Relaxed surfaces of FeCr2O4 (Cmcm)

Miller indices refer to the conventional cell with roughly a = 3.0 Å, b = 9.7 Å, c = 9.9 Å. A slab's termination, or an adsorbate's site, needn't be the most stable one. Unless it was free, the lattice is the bulk crystal's, which may come from another functional.

A (001) slab (16 Cr, 8 Fe and 32 O atoms), relaxed in r2SCAN+U with the first 20 atoms held:
56
Lattice="5.8129 0 0 0 9.5001 0 0 0 22.6513" pbc="T T F"
O 2.905 2.438 5.91
O 5.811 2.438 5.91
O 1.451 7.188 5.911
O 4.358 7.188 5.911
Cr 1.451 1.307 6.385
Cr 4.358 1.308 6.385
Cr 2.905 6.057 6.385
Cr 5.812 6.058 6.385
O 0 0.003 6.987
O 2.906 0.003 6.987
O 1.453 4.753 6.987
O 4.359 4.753 6.987
Cr 0 3.516 7.613
Cr 2.906 3.517 7.613
Cr 1.453 8.267 7.614
Cr 4.36 8.267 7.613
O 1.453 2.202 8.054
O 4.36 2.202 8.054
O 0 6.952 8.054
O 2.906 6.952 8.054
Fe 0.006 1.089 9.421
Fe 2.912 1.089 9.42
O 2.901 4.38 9.381
O 5.808 4.38 9.381
Fe 1.447 5.839 9.421
Fe 4.354 5.839 9.42
O 1.458 9.131 9.381
O 4.364 9.131 9.381
O 1.465 2.22 10.737
O 4.371 2.22 10.737
O 2.893 6.97 10.737
O 5.8 6.97 10.736
Cr 0.005 3.503 11.106
Cr 2.911 3.503 11.106
Cr 1.447 8.253 11.106
Cr 4.354 8.253 11.106
O 0.018 0.018 11.776
O 2.925 0.017 11.777
O 1.432 4.768 11.776
O 4.338 4.768 11.776
Cr 1.501 1.259 12.535
Cr 4.408 1.259 12.535
Cr 2.854 6.01 12.535
Cr 5.761 6.009 12.534
O 0.051 2.561 12.95
O 2.957 2.561 12.95
O 1.398 7.311 12.949
O 4.305 7.311 12.949
Fe 1.386 3.879 13.967
Fe 4.292 3.882 13.968
Fe 0.063 8.628 13.967
Fe 2.969 8.632 13.968
O 1.566 0.372 14.206
O 4.474 0.371 14.206
O 2.788 5.122 14.206
O 5.696 5.123 14.206

A (001) slab with OH added as an adsorbate (16 Cr, 8 Fe, 1 H and 33 O atoms, net moment 1 μB), relaxed in r2SCAN+U with the first 20 atoms held:
58
Lattice="5.8129 0 0 0 9.5001 0 0 0 22.6513" pbc="T T F"
O 2.905 2.438 5.91
O 5.811 2.438 5.91
O 1.451 7.188 5.911
O 4.358 7.188 5.911
Cr 1.451 1.307 6.385
Cr 4.358 1.308 6.385
Cr 2.905 6.057 6.385
Cr 5.812 6.058 6.385
O 0 0.003 6.987
O 2.906 0.003 6.987
O 1.453 4.753 6.987
O 4.359 4.753 6.987
Cr 0 3.516 7.613
Cr 2.906 3.517 7.613
Cr 1.453 8.267 7.614
Cr 4.36 8.267 7.613
O 1.453 2.202 8.054
O 4.36 2.202 8.054
O 0 6.952 8.054
O 2.906 6.952 8.054
Fe 0.005 1.086 9.436
Fe 2.911 1.095 9.415
O 2.901 4.388 9.383
O 5.809 4.388 9.382
Fe 1.449 5.849 9.425
Fe 4.354 5.847 9.426
O 1.46 9.133 9.379
O 4.36 9.136 9.376
O 1.468 2.233 10.743
O 4.365 2.242 10.732
O 2.894 6.988 10.74
O 5.801 6.984 10.74
Cr 0.004 3.518 11.105
Cr 2.91 3.518 11.109
Cr 1.445 8.27 11.115
Cr 4.356 8.272 11.106
O 0.019 0.06 11.729
O 2.923 0.038 11.772
O 1.431 4.789 11.775
O 4.339 4.787 11.776
Cr 1.485 1.256 12.515
Cr 4.407 1.262 12.512
Cr 2.854 6.027 12.529
Cr 5.763 6.033 12.537
O 0.051 2.565 12.948
O 4.319 7.34 12.945
O 2.95 2.558 12.959
O 1.392 7.329 12.954
Fe 1.385 3.882 13.97
Fe 4.279 3.872 13.967
Fe 2.985 8.58 14.018
O 1.517 0.321 14.177
O 4.485 0.373 14.156
O 2.784 5.131 14.19
O 5.685 5.117 14.212
Fe 0.06 8.605 14.265
H 5.634 6.592 15.461
O 5.611 7.538 15.7

A (001) slab with OH added as an adsorbate (16 Cr, 8 Fe, 1 H and 33 O atoms, net moment 1 μB), relaxed in r2SCAN+U with the first 20 atoms held:
58
Lattice="5.8129 0 0 0 9.5001 0 0 0 22.6513" pbc="T T F"
O 2.905 2.438 5.91
O 5.811 2.438 5.91
O 1.451 7.188 5.911
O 4.358 7.188 5.911
Cr 1.451 1.307 6.385
Cr 4.358 1.308 6.385
Cr 2.905 6.057 6.385
Cr 5.812 6.058 6.385
O 0 0.003 6.987
O 2.906 0.003 6.987
O 1.453 4.753 6.987
O 4.359 4.753 6.987
Cr 0 3.516 7.613
Cr 2.906 3.517 7.613
Cr 1.453 8.267 7.614
Cr 4.36 8.267 7.613
O 1.453 2.202 8.054
O 4.36 2.202 8.054
O 0 6.952 8.054
O 2.906 6.952 8.054
Fe 0.008 1.1 9.393
O 0.002 4.383 9.388
O 2.897 4.385 9.385
Fe 4.356 5.84 9.419
Fe 1.448 5.852 9.418
O 1.448 9.132 9.381
O 4.374 9.142 9.369
Fe 2.911 1.075 9.466
O 4.382 2.247 10.729
O 2.886 6.991 10.732
O 5.807 6.981 10.724
O 1.462 2.215 10.773
Cr 0.012 3.513 11.117
Cr 2.91 3.515 11.108
Cr 1.448 8.273 11.116
Cr 4.351 8.271 11.103
O 2.928 0.082 11.696
O 0.03 0.028 11.806
O 1.443 4.778 11.792
O 4.33 4.78 11.775
Cr 4.402 1.267 12.489
Cr 5.755 6.033 12.508
Cr 2.854 6.062 12.533
Cr 1.512 1.231 12.553
O 4.332 7.339 12.88
O 0.064 2.561 12.968
O 2.956 2.559 12.964
O 1.363 7.317 12.952
Fe 4.277 3.877 13.94
Fe 1.376 3.946 13.957
O 4.511 0.411 14.125
Fe 0.051 8.601 14.118
O 1.592 0.181 14.209
O 2.799 5.169 14.212
O 5.659 5.154 14.216
Fe 3.129 8.476 14.473
H 4.874 6.756 15.397
O 4.767 7.72 15.477

A (001) slab with O added as an adsorbate (16 Cr, 8 Fe and 33 O atoms, net moment 0.2 μB), relaxed in r2SCAN+U with the first 20 atoms held:
57
Lattice="5.8129 0 0 0 9.5001 0 0 0 22.6513" pbc="T T F"
O 2.905 2.438 5.91
O 5.811 2.438 5.91
O 1.451 7.188 5.911
O 4.358 7.188 5.911
Cr 1.451 1.307 6.385
Cr 4.358 1.308 6.385
Cr 2.905 6.057 6.385
Cr 5.812 6.058 6.385
O 0 0.003 6.987
O 2.906 0.003 6.987
O 1.453 4.753 6.987
O 4.359 4.753 6.987
Cr 0 3.516 7.613
Cr 2.906 3.517 7.613
Cr 1.453 8.267 7.614
Cr 4.36 8.267 7.613
O 1.453 2.202 8.054
O 4.36 2.202 8.054
O 0 6.952 8.054
O 2.906 6.952 8.054
Fe 2.909 1.105 9.389
O 2.918 4.39 9.369
O 5.797 4.393 9.362
Fe 4.357 5.864 9.426
O 1.462 9.149 9.378
O 4.353 9.148 9.381
Fe 0 1.078 9.471
Fe 1.45 5.832 9.483
O 1.465 2.243 10.734
O 4.353 2.244 10.75
O 2.918 7.013 10.708
O 5.795 7.022 10.75
Cr 0.004 3.546 11.096
Cr 2.904 3.542 11.105
Cr 1.448 8.283 11.127
Cr 4.362 8.291 11.133
O 1.432 4.866 11.607
O 0.002 0.109 11.707
O 4.371 4.792 11.742
O 2.914 0.052 11.822
Cr 1.451 1.28 12.492
Cr 4.385 1.301 12.52
Cr 2.882 6.021 12.467
Cr 0.005 6.099 12.562
O 1.493 7.312 12.898
O 4.285 7.315 12.935
O 0.028 2.584 12.953
O 2.895 2.585 12.958
Fe 4.356 3.984 13.94
Fe 2.937 8.553 13.923
Fe 1.454 3.81 14.098
O 2.845 5.105 14.148
O 1.503 0.393 14.213
O 4.384 0.435 14.223
O 0.05 5.093 14.174
Fe 0.018 9.186 15.013
O 5.789 8.199 16.36

A (001) slab with O added as an adsorbate (16 Cr, 8 Fe and 33 O atoms, net moment 2 μB), relaxed in r2SCAN+U with the first 20 atoms held:
57
Lattice="5.8129 0 0 0 9.5001 0 0 0 22.6513" pbc="T T F"
O 2.905 2.438 5.91
O 5.811 2.438 5.91
O 1.451 7.188 5.911
O 4.358 7.188 5.911
Cr 1.451 1.307 6.385
Cr 4.358 1.308 6.385
Cr 2.905 6.057 6.385
Cr 5.812 6.058 6.385
O 0 0.003 6.987
O 2.906 0.003 6.987
O 1.453 4.753 6.987
O 4.359 4.753 6.987
Cr 0 3.516 7.613
Cr 2.906 3.517 7.613
Cr 1.453 8.267 7.614
Cr 4.36 8.267 7.613
O 1.453 2.202 8.054
O 4.36 2.202 8.054
O 0 6.952 8.054
O 2.906 6.952 8.054
Fe 0.01 1.098 9.424
Fe 2.908 1.097 9.435
O 2.907 4.39 9.374
O 5.799 4.389 9.375
Fe 4.352 5.861 9.416
O 1.456 9.14 9.376
O 4.365 9.153 9.369
Fe 1.445 5.845 9.465
O 4.369 2.289 10.73
O 2.887 7.028 10.743
O 5.777 7.026 10.738
O 1.465 2.24 10.782
Cr 0.014 3.549 11.109
Cr 2.9 3.552 11.104
Cr 1.438 8.299 11.114
Cr 4.341 8.305 11.111
O 1.427 4.886 11.638
O 0.032 0.097 11.725
O 2.928 0.11 11.709
O 4.327 4.815 11.76
Cr 4.416 1.305 12.45
Cr 1.516 1.237 12.547
Cr 2.829 6.069 12.522
Cr 5.76 6.058 12.498
O 4.283 7.375 12.923
O 0.073 2.569 12.966
O 2.933 2.578 12.984
O 1.349 7.338 12.96
Fe 4.301 3.947 13.935
O 4.594 0.421 14.049
Fe 1.39 3.837 14.093
O 2.781 5.127 14.171
O 5.772 5.103 14.152
O 1.715 0.138 14.259
Fe 0.156 8.533 14.311
Fe 3.336 8.558 14.439
O 4.702 7.916 15.518

A (001) slab with O2H added as an adsorbate (16 Cr, 8 Fe, 1 H and 34 O atoms, net moment 1 μB), relaxed in r2SCAN+U with the first 20 atoms held:
59
Lattice="5.8129 0 0 0 9.5001 0 0 0 22.6513" pbc="T T F"
O 2.905 2.438 5.91
O 5.811 2.438 5.91
O 1.451 7.188 5.911
O 4.358 7.188 5.911
Cr 1.451 1.307 6.385
Cr 4.358 1.308 6.385
Cr 2.905 6.057 6.385
Cr 5.812 6.058 6.385
O 0 0.003 6.987
O 2.906 0.003 6.987
O 1.453 4.753 6.987
O 4.359 4.753 6.987
Cr 0 3.516 7.613
Cr 2.906 3.517 7.613
Cr 1.453 8.267 7.614
Cr 4.36 8.267 7.613
O 1.453 2.202 8.054
O 4.36 2.202 8.054
O 0 6.952 8.054
O 2.906 6.952 8.054
Fe 0.002 1.095 9.408
Fe 2.909 1.082 9.443
O 2.903 4.394 9.378
O 5.807 4.393 9.379
Fe 1.447 5.853 9.43
Fe 4.356 5.854 9.432
O 1.449 9.133 9.378
O 4.367 9.131 9.378
O 4.369 2.242 10.741
O 1.455 2.251 10.728
O 2.895 6.998 10.747
O 5.798 6.993 10.751
Cr 2.907 3.526 11.099
Cr 5.812 3.526 11.104
Cr 1.444 8.279 11.117
Cr 4.351 8.281 11.114
O 2.92 0.083 11.697
O 0.008 0.053 11.754
O 1.436 4.8 11.763
O 4.337 4.8 11.765
Cr 1.478 1.269 12.488
Cr 4.38 1.257 12.505
Cr 2.859 6.037 12.531
Cr 5.768 6.04 12.545
O 0.033 2.559 12.946
O 2.942 2.563 12.946
O 1.404 7.346 12.962
O 4.322 7.344 12.982
Fe 1.381 3.896 13.961
Fe 4.283 3.887 13.95
O 1.498 0.355 14.126
O 4.425 0.293 14.16
O 2.791 5.128 14.187
O 5.691 5.109 14.191
Fe 2.952 8.484 14.188
Fe 0.078 8.63 14.207
O 1.955 7.69 15.895
O 0.498 7.819 15.861
H 2.155 8.114 16.741

A (001) slab with O2H added as an adsorbate (16 Cr, 8 Fe, 1 H and 34 O atoms, net moment 1 μB), relaxed in r2SCAN+U with the first 20 atoms held:
59
Lattice="5.8129 0 0 0 9.5001 0 0 0 22.6513" pbc="T T F"
O 2.905 2.438 5.91
O 5.811 2.438 5.91
O 1.451 7.188 5.911
O 4.358 7.188 5.911
Cr 1.451 1.307 6.385
Cr 4.358 1.308 6.385
Cr 2.905 6.057 6.385
Cr 5.812 6.058 6.385
O 0 0.003 6.987
O 2.906 0.003 6.987
O 1.453 4.753 6.987
O 4.359 4.753 6.987
Cr 0 3.516 7.613
Cr 2.906 3.517 7.613
Cr 1.453 8.267 7.614
Cr 4.36 8.267 7.613
O 1.453 2.202 8.054
O 4.36 2.202 8.054
O 0 6.952 8.054
O 2.906 6.952 8.054
Fe 2.909 1.094 9.409
O 2.9 4.389 9.388
O 5.807 4.392 9.382
Fe 1.447 5.853 9.413
Fe 4.354 5.853 9.424
O 1.465 9.133 9.373
O 4.357 9.133 9.376
Fe 0.008 1.076 9.452
O 1.469 2.236 10.747
O 4.36 2.244 10.74
O 2.902 6.983 10.726
O 5.797 6.991 10.743
Cr 0.001 3.526 11.104
Cr 2.907 3.524 11.112
Cr 1.445 8.269 11.119
Cr 4.358 8.276 11.112
O 0.017 0.092 11.684
O 2.929 0.057 11.769
O 1.427 4.778 11.786
O 4.342 4.777 11.792
Cr 1.478 1.242 12.508
Cr 4.407 1.267 12.488
Cr 2.85 6.043 12.499
Cr 5.767 6.075 12.561
O 0.045 2.555 12.947
O 1.439 7.323 12.901
O 4.286 7.328 12.941
O 2.949 2.556 12.977
Fe 1.347 3.871 13.929
Fe 4.254 3.915 13.963
Fe 3.008 8.549 14.075
O 4.503 0.336 14.161
O 1.518 0.358 14.234
O 5.672 5.127 14.204
O 2.725 5.172 14.24
Fe 0.072 8.758 14.604
H 2.283 6.378 15.17
O 2.276 7.308 15.608
O 0.91 7.668 15.792

A (001) slab with O2H added as an adsorbate (16 Cr, 8 Fe, 1 H and 34 O atoms, net moment 1 μB), relaxed in r2SCAN+U with the first 20 atoms held:
59
Lattice="5.8129 0 0 0 9.5001 0 0 0 22.6513" pbc="T T F"
O 2.905 2.438 5.91
O 5.811 2.438 5.91
O 1.451 7.188 5.911
O 4.358 7.188 5.911
Cr 1.451 1.307 6.385
Cr 4.358 1.308 6.385
Cr 2.905 6.057 6.385
Cr 5.812 6.058 6.385
O 0 0.003 6.987
O 2.906 0.003 6.987
O 1.453 4.753 6.987
O 4.359 4.753 6.987
Cr 0 3.516 7.613
Cr 2.906 3.517 7.613
Cr 1.453 8.267 7.614
Cr 4.36 8.267 7.613
O 1.453 2.202 8.054
O 4.36 2.202 8.054
O 0 6.952 8.054
O 2.906 6.952 8.054
Fe 0.005 1.093 9.425
Fe 2.915 1.085 9.448
O 2.901 4.394 9.384
O 5.804 4.393 9.386
Fe 1.445 5.851 9.419
Fe 4.354 5.856 9.423
O 1.456 9.137 9.369
O 4.369 9.131 9.374
O 4.371 2.248 10.75
O 1.46 2.258 10.734
O 2.894 6.993 10.744
O 5.793 6.992 10.737
Cr 0 3.529 11.112
Cr 2.91 3.53 11.108
Cr 1.443 8.281 11.105
Cr 4.352 8.282 11.113
O 0.021 0.07 11.723
O 2.931 0.091 11.686
O 1.432 4.796 11.785
O 4.322 4.796 11.791
Cr 1.5 1.26 12.488
Cr 4.404 1.253 12.512
Cr 5.752 6.048 12.535
Cr 2.843 6.059 12.528
O 1.383 7.352 12.924
O 0.05 2.554 12.952
O 2.958 2.569 12.965
O 4.308 7.339 12.961
Fe 1.352 3.862 13.938
Fe 4.25 3.913 13.971
O 1.577 0.359 14.134
O 4.528 0.286 14.159
O 5.674 5.119 14.185
O 2.722 5.174 14.241
Fe 0.185 8.615 14.246
Fe 3.054 8.523 14.253
H 2.124 6.405 15.294
O 2.083 7.332 15.678
O 0.659 7.63 15.77

A (001) slab (16 Cr, 8 Fe and 32 O atoms), relaxed in r2SCAN+U with the first 20 atoms held:
56
Lattice="5.8129 0 0 0 9.5001 0 0 0 22.6513" pbc="T T F"
O 2.905 2.438 5.91
O 5.811 2.438 5.91
O 1.451 7.188 5.911
O 4.358 7.188 5.911
Cr 1.451 1.307 6.385
Cr 4.358 1.308 6.385
Cr 2.905 6.057 6.385
Cr 5.812 6.058 6.385
O 0 0.003 6.987
O 2.906 0.003 6.987
O 1.453 4.753 6.987
O 4.359 4.753 6.987
Cr 0 3.516 7.613
Cr 2.906 3.517 7.613
Cr 1.453 8.267 7.614
Cr 4.36 8.267 7.613
O 1.453 2.202 8.054
O 4.36 2.202 8.054
O 0 6.952 8.054
O 2.906 6.952 8.054
Fe 0.003 1.113 9.448
Fe 2.909 1.113 9.447
O 0.003 4.401 9.365
O 2.91 4.401 9.365
O 1.456 9.152 9.367
O 4.362 9.151 9.367
Fe 1.456 5.862 9.452
Fe 4.363 5.863 9.453
O 1.459 2.317 10.761
O 4.365 2.317 10.761
O 0.006 7.068 10.763
O 2.912 7.068 10.763
Cr 0.006 3.589 11.102
Cr 2.912 3.589 11.102
Cr 1.459 8.34 11.104
Cr 4.366 8.339 11.104
O 0.004 0.176 11.639
O 2.911 0.176 11.638
O 1.458 4.925 11.639
O 4.365 4.926 11.637
Cr 1.457 1.311 12.499
Cr 4.364 1.311 12.499
Cr 0.005 6.06 12.501
Cr 2.912 6.061 12.501
O 0.003 2.616 12.994
O 2.909 2.615 12.994
O 1.457 7.364 12.996
O 4.364 7.364 12.996
Fe 1.462 3.85 14.081
Fe 4.368 3.849 14.085
Fe 0.006 8.598 14.082
Fe 2.913 8.6 14.083
O 1.46 0.346 14.155
O 4.367 0.346 14.156
O 0.008 5.096 14.158
O 2.915 5.096 14.157

A (001) slab with OH added as an adsorbate (16 Cr, 8 Fe, 1 H and 33 O atoms, net moment 0.5 μB), relaxed in r2SCAN+U with the first 20 atoms held:
58
Lattice="5.8129 0 0 0 9.5001 0 0 0 22.6513" pbc="T T F"
O 1.56 0.373 5.911
O 4.471 0.369 5.911
O 2.796 5.121 5.911
O 5.706 5.122 5.91
Fe 4.298 3.881 6.15
Fe 0.062 8.622 6.149
Fe 1.391 3.874 6.151
Fe 2.967 8.632 6.152
O 0.043 2.555 7.178
O 2.948 2.555 7.177
O 1.408 7.306 7.177
O 4.316 7.304 7.179
Cr 1.491 1.251 7.588
Cr 4.397 1.252 7.587
Cr 2.869 6.002 7.587
Cr 5.775 6 7.589
O 0 0 8.319
O 2.906 0 8.319
O 1.453 4.75 8.319
O 4.36 4.75 8.319
Cr 0.014 3.503 8.996
Cr 2.918 3.508 9
Cr 1.441 8.242 9.017
Cr 4.348 8.24 9.019
O 1.47 2.216 9.382
O 4.374 2.217 9.382
O 2.89 6.96 9.4
O 5.8 6.958 9.394
Fe 2.909 1.09 10.691
Fe 5.811 1.096 10.691
O 0.018 4.394 10.709
O 2.906 4.411 10.71
O 1.45 9.142 10.743
O 4.359 9.144 10.737
Fe 4.381 5.84 10.812
Fe 1.445 5.866 10.777
O 1.457 2.234 12.043
O 4.372 2.237 12.038
O 0 6.989 12.074
O 2.895 6.996 12.068
Cr 2.912 3.543 12.484
Cr 0.012 3.55 12.486
Cr 1.438 8.287 12.528
Cr 4.368 8.281 12.532
O 4.371 4.851 12.97
O 2.904 0.042 13.145
O 1.467 4.8 13.067
O 0.002 0.039 13.15
Cr 1.46 1.349 13.724
Cr 4.36 1.346 13.718
Cr 2.918 6.082 13.743
Cr 5.81 6.049 13.906
O 0.002 2.492 14.195
O 2.914 2.489 14.182
O 1.444 7.191 14.197
O 4.342 7.241 14.204
H 5.768 4.203 15.351
O 5.585 5.154 15.453

A (001) slab with O added as an adsorbate (16 Cr, 8 Fe and 33 O atoms), relaxed in r2SCAN+U with the first 20 atoms held:
57
Lattice="5.8129 0 0 0 9.5001 0 0 0 22.6513" pbc="T T F"
O 1.56 0.373 5.911
O 4.471 0.369 5.911
O 2.796 5.121 5.911
O 5.706 5.122 5.91
Fe 4.298 3.881 6.15
Fe 0.062 8.622 6.149
Fe 1.391 3.874 6.151
Fe 2.967 8.632 6.152
O 0.043 2.555 7.178
O 2.948 2.555 7.177
O 1.408 7.306 7.177
O 4.316 7.304 7.179
Cr 1.491 1.251 7.588
Cr 4.397 1.252 7.587
Cr 2.869 6.002 7.587
Cr 5.775 6 7.589
O 0 0 8.319
O 2.906 0 8.319
O 1.453 4.75 8.319
O 4.36 4.75 8.319
Cr 0.012 3.508 9
Cr 2.919 3.507 8.999
Cr 1.442 8.227 9.003
Cr 4.349 8.241 9.031
O 1.468 2.215 9.382
O 4.374 2.213 9.379
O 2.889 6.962 9.395
O 5.802 6.963 9.396
Fe 2.923 1.109 10.671
Fe 5.802 1.108 10.672
O 2.931 4.386 10.714
O 5.796 4.387 10.714
Fe 4.361 5.869 10.75
O 1.454 9.145 10.734
Fe 1.457 5.816 10.826
O 4.36 9.137 10.767
O 1.456 2.225 12.038
O 4.362 2.218 12.046
O 0.001 7.003 12.105
O 2.915 7.004 12.1
Cr 1.458 8.325 12.429
Cr 2.914 3.536 12.486
Cr 5.811 3.536 12.485
Cr 4.363 8.271 12.58
O 1.455 4.838 12.949
O 4.362 4.787 13.125
O 0.025 0.011 13.169
O 2.888 0.011 13.171
Cr 1.454 1.348 13.728
Cr 4.361 1.342 13.729
Cr 0.01 6.041 13.811
Cr 2.897 6.042 13.813
O 2.909 2.476 14.187
O 5.812 2.476 14.187
O 4.361 7.189 14.265
O 1.45 7.179 14.473
O 1.48 6.019 15.352

A (001) slab with O added as an adsorbate (16 Cr, 8 Fe and 33 O atoms, net moment 2 μB), relaxed in r2SCAN+U with the first 20 atoms held:
57
Lattice="5.8129 0 0 0 9.5001 0 0 0 22.6513" pbc="T T F"
O 1.56 0.373 5.911
O 4.471 0.369 5.911
O 2.796 5.121 5.911
O 5.706 5.122 5.91
Fe 4.298 3.881 6.15
Fe 0.062 8.622 6.149
Fe 1.391 3.874 6.151
Fe 2.967 8.632 6.152
O 0.043 2.555 7.178
O 2.948 2.555 7.177
O 1.408 7.306 7.177
O 4.316 7.304 7.179
Cr 1.491 1.251 7.588
Cr 4.397 1.252 7.587
Cr 2.869 6.002 7.587
Cr 5.775 6 7.589
O 0 0 8.319
O 2.906 0 8.319
O 1.453 4.75 8.319
O 4.36 4.75 8.319
Cr 0.012 3.503 9
Cr 2.919 3.508 9.01
Cr 1.443 8.234 9.017
Cr 4.348 8.233 9.018
O 1.468 2.213 9.383
O 4.374 2.213 9.382
O 2.891 6.956 9.394
O 5.8 6.959 9.378
Fe 0.003 1.07 10.643
Fe 2.909 1.08 10.668
O 0.005 4.368 10.722
O 2.911 4.394 10.74
Fe 4.386 5.849 10.766
Fe 1.435 5.851 10.757
O 1.455 9.126 10.751
O 4.359 9.125 10.752
O 1.468 2.216 12.043
O 4.351 2.216 12.042
O 0.001 6.953 12.059
O 2.909 6.971 12.074
Cr 0.004 3.504 12.487
Cr 2.91 3.505 12.497
Cr 1.429 8.243 12.515
Cr 4.386 8.245 12.516
O 1.419 4.811 13.098
O 4.4 4.813 13.096
O 0.001 9.49 13.159
O 2.908 9.478 13.178
Cr 1.456 1.305 13.715
Cr 4.357 1.305 13.715
Cr 2.907 6.032 13.709
Cr 0 5.944 14.04
O 0 2.435 14.173
O 2.907 2.45 14.183
O 1.416 7.142 14.202
O 4.398 7.141 14.204
O 0 5.259 15.435

A (001) slab with O added as an adsorbate (16 Cr, 8 Fe and 33 O atoms, net moment 2 μB), relaxed in r2SCAN+U with the first 20 atoms held:
57
Lattice="5.8129 0 0 0 9.5001 0 0 0 22.6513" pbc="T T F"
O 1.56 0.373 5.911
O 4.471 0.369 5.911
O 2.796 5.121 5.911
O 5.706 5.122 5.91
Fe 4.298 3.881 6.15
Fe 0.062 8.622 6.149
Fe 1.391 3.874 6.151
Fe 2.967 8.632 6.152
O 0.043 2.555 7.178
O 2.948 2.555 7.177
O 1.408 7.306 7.177
O 4.316 7.304 7.179
Cr 1.491 1.251 7.588
Cr 4.397 1.252 7.587
Cr 2.869 6.002 7.587
Cr 5.775 6 7.589
O 0 0 8.319
O 2.906 0 8.319
O 1.453 4.75 8.319
O 4.36 4.75 8.319
Cr 0.01 3.514 8.995
Cr 2.913 3.517 9.013
Cr 1.449 8.218 9.024
Cr 4.346 8.237 9.009
O 1.471 2.221 9.389
O 4.365 2.222 9.386
O 2.912 6.962 9.389
O 5.787 6.963 9.381
Fe 0.007 1.016 10.531
Fe 2.911 1.107 10.71
O 5.793 4.361 10.728
Fe 4.373 5.879 10.727
O 2.897 4.407 10.758
O 1.458 9.124 10.761
O 4.364 9.134 10.759
Fe 1.41 5.791 10.906
O 1.477 2.221 12.054
O 4.335 2.219 12.057
O 0.004 6.961 12.066
O 2.923 6.982 12.081
Cr 2.909 3.505 12.524
Cr 5.807 3.492 12.493
Cr 1.432 8.253 12.541
Cr 4.394 8.25 12.534
O 1.409 4.807 13.114
O 4.406 4.81 13.121
O 0.005 9.462 13.245
O 2.909 9.481 13.185
Cr 1.452 1.303 13.724
Cr 4.361 1.3 13.726
Cr 2.912 6.033 13.715
Cr 0 5.939 14.063
O 2.907 2.445 14.199
O 5.812 2.436 14.178
O 1.421 7.137 14.212
O 4.399 7.137 14.217
O 0.009 5.263 15.463

A (001) slab (16 Cr, 8 Fe and 32 O atoms), relaxed in r2SCAN+U with the first 20 atoms held:
56
Lattice="5.8129 0 0 0 9.5001 0 0 0 22.6513" pbc="T T F"
O 1.56 0.373 5.911
O 4.471 0.369 5.911
O 2.796 5.121 5.911
O 5.706 5.122 5.91
Fe 4.298 3.881 6.15
Fe 0.062 8.622 6.149
Fe 1.391 3.874 6.151
Fe 2.967 8.632 6.152
O 0.043 2.555 7.178
O 2.948 2.555 7.177
O 1.408 7.306 7.177
O 4.316 7.304 7.179
Cr 1.491 1.251 7.588
Cr 4.397 1.252 7.587
Cr 2.869 6.002 7.587
Cr 5.775 6 7.589
O 0 0 8.319
O 2.906 0 8.319
O 1.453 4.75 8.319
O 4.36 4.75 8.319
Cr 0.015 3.513 9
Cr 2.916 3.509 9.008
Cr 1.445 8.228 9.023
Cr 4.346 8.244 9.012
O 1.473 2.221 9.389
O 4.37 2.222 9.387
O 2.905 6.962 9.39
O 5.787 6.963 9.39
Fe 0.004 1.032 10.569
Fe 2.908 1.108 10.722
O 2.916 4.386 10.746
O 5.812 4.381 10.739
Fe 4.362 5.864 10.684
O 1.451 9.126 10.76
O 4.362 9.136 10.757
Fe 1.456 5.788 10.859
O 1.466 2.202 12.057
O 4.352 2.2 12.059
O 2.914 6.971 12.065
O 5.81 6.969 12.07
Cr 2.913 3.501 12.529
Cr 5.811 3.492 12.513
Cr 4.365 8.27 12.55
Cr 1.452 8.272 12.557
O 1.451 4.74 13.138
O 4.367 4.742 13.147
O 2.907 9.496 13.167
O 0.003 9.461 13.252
Cr 1.449 1.302 13.734
Cr 4.364 1.3 13.736
Cr 2.91 6.045 13.731
Cr 5.811 6.046 13.736
O 0 2.438 14.205
O 2.907 2.432 14.214
O 1.458 7.165 14.223
O 4.357 7.167 14.225

A (001) slab with O2H added as an adsorbate (16 Cr, 8 Fe, 1 H and 34 O atoms, net moment 1 μB), relaxed in r2SCAN+U with the first 20 atoms held:
59
Lattice="5.8129 0 0 0 9.5001 0 0 0 22.6513" pbc="T T F"
O 1.56 0.373 5.911
O 4.471 0.369 5.911
O 2.796 5.121 5.911
O 5.706 5.122 5.91
Fe 4.298 3.881 6.15
Fe 0.062 8.622 6.149
Fe 1.391 3.874 6.151
Fe 2.967 8.632 6.152
O 0.043 2.555 7.178
O 2.948 2.555 7.177
O 1.408 7.306 7.177
O 4.316 7.304 7.179
Cr 1.491 1.251 7.588
Cr 4.397 1.252 7.587
Cr 2.869 6.002 7.587
Cr 5.775 6 7.589
O 0 0 8.319
O 2.906 0 8.319
O 1.453 4.75 8.319
O 4.36 4.75 8.319
Cr 0.011 3.507 8.99
Cr 2.928 3.511 8.993
Cr 1.441 8.244 9.01
Cr 4.347 8.25 9.02
O 1.472 2.236 9.382
O 4.376 2.227 9.377
O 5.779 6.948 9.409
O 2.898 6.954 9.408
Fe 0.004 1.105 10.726
Fe 2.923 1.101 10.728
O 2.997 4.45 10.711
O 5.784 4.436 10.714
O 4.368 9.138 10.736
O 1.46 9.164 10.691
Fe 1.48 5.873 10.84
Fe 4.41 5.826 10.902
O 1.473 2.271 12.039
O 4.386 2.259 12.042
O 2.984 6.98 12.048
O 5.777 6.986 12.04
Cr 0.024 3.568 12.527
Cr 2.932 3.565 12.514
Cr 1.468 8.3 12.466
Cr 4.38 8.294 12.561
O 1.482 4.868 12.942
O 4.378 4.834 13.03
O 0.028 0.061 13.091
O 2.914 0.065 13.083
Cr 1.472 1.354 13.708
Cr 4.378 1.353 13.709
Cr 2.879 6.119 13.834
Cr 0.065 6.108 13.899
O 1.484 7.359 14.134
O 0.018 2.48 14.179
O 2.927 2.487 14.176
O 4.362 7.257 14.262
O 0.612 5.313 15.564
O 2.093 5.293 15.604
H 2.249 5.879 16.359
